Relaxed point defects in GaAl2As3 (P3m1)

Each is one defect in a periodic cell, named by the atoms that it adds and removes. Nearby atoms may have rearranged, and its site needn't be the most stable one. Unless it was free, the lattice is the bulk crystal's, which may come from another functional.

One interstitial H atom (Al6As9Ga3H), relaxed in r2SCAN+rVV10 with the lattice free:
19
Lattice="6.081 3.4318 0.0354 -0.0685 6.9822 -0.0353 0.0863 -0.0499 9.8393" pbc="T T T"
Ga 1.971 3.508 0.015
Ga 4.049 7.107 0.015
Ga 0.285 6.88 0.104
As 2.131 3.506 2.466
As 0.067 7.006 2.51
As 4.131 6.969 2.466
Al 4.154 2.315 3.299
Al 0.092 2.381 3.264
Al 2.087 5.84 3.253
As 0.084 2.37 5.738
As 2.066 5.852 5.689
As 4.159 2.328 5.773
Al 0.055 4.707 6.526
Al 4.081 4.689 6.476
Al 2.12 1.184 6.561
As 3.77 4.868 8.877
As 2.222 1.176 9.027
As 0.113 4.623 8.991
H 5.139 4.078 9.44
